Relaxed point defects in AgLuTe2 (P-421m)

Each is one defect in a periodic cell, named by the atoms that it adds and removes. Nearby atoms may have rearranged, and its site needn't be the most stable one. Unless it was free, the lattice is the bulk crystal's, which may come from another functional.

One Te vacancy (Ag16Lu16Te31), relaxed in r2SCAN+rVV10:
63
Lattice="7.0258 7.0258 -9.0968 7.0258 -7.0258 -9.0968 -14.0515 -14.0515 0" pbc="T T T"
Te 11.934 -1.391 -16.919
Te 4.873 -8.507 -16.824
Te -1.39 -11.943 -14.955
Te 5.615 -4.935 -14.94
Te 8.458 -2.09 -14.94
Lu 3.525 -6.997 -14.555
Lu 10.566 -0.001 -14.561
Ag 2.62 -9.922 -13.876
Ag -3.489 -10.507 -13.566
Ag 6.95 -7.094 -13.612
Ag 3.472 -3.586 -13.566
Lu -0.107 -10.583 -12.658
Lu 7.029 -3.509 -12.74
Te 4.822 -8.584 -12.401
Te -2.024 -8.384 -12.399
Te 2.006 -5.7 -12.4
Te -2.08 -15.463 -12.315
Te 4.922 -1.442 -12.312
Te 9.147 1.395 -12.319
Te -5.61 -16.162 -10.417
Te -5.622 -9.141 -10.369
Te 1.393 -9.137 -10.408
Te -1.419 -4.918 -10.407
Te 5.619 -4.93 -10.406
Te 1.439 -2.086 -10.369
Te 5.66 2.066 -10.389
Te -1.434 -11.986 -10.34
Lu 3.487 -7.021 -10.1
Lu -3.522 -14.092 -9.973
Lu -3.484 -7.05 -10.041
Lu 3.534 0.036 -10.026
Ag -3.542 -10.558 -9.064
Ag -7.001 -7.016 -9.087
Ag 0 -7.016 -9.099
Ag -3.538 -3.54 -9.097
Ag 3.536 -3.506 -9.089
Ag -7.022 -14.119 -9.034
Ag -0.028 -0.049 -9.035
Lu -7.001 -17.621 -8.203
Lu 0.026 -10.532 -8.159
Lu -7.085 -10.54 -8.104
Lu -0.003 -3.563 -8.136
Te -2.09 -8.454 -7.786
Te -4.912 -5.604 -7.751
Te 2.121 -5.624 -7.799
Te 2.108 1.404 -7.789
Te -4.982 -12.703 -7.719
Te 4.993 -1.444 -7.693
Ag -6.372 -15.49 -5.956
Te -5.592 -9.104 -5.851
Te 1.44 -2.094 -5.859
Te -8.418 -11.981 -5.795
Te -1.445 -4.896 -5.81
Lu -3.466 -7.039 -5.456
Lu 3.503 0.041 -5.43
Ag -10.517 -10.567 -4.565
Ag -0.023 -6.998 -4.58
Ag -6.977 -6.996 -4.49
Lu -7.004 -10.532 -3.629
Lu 0.044 -3.537 -3.636
Te -4.857 -5.483 -3.322
Te 2.052 1.397 -3.211
Ag -3.496 -3.526 -0.021
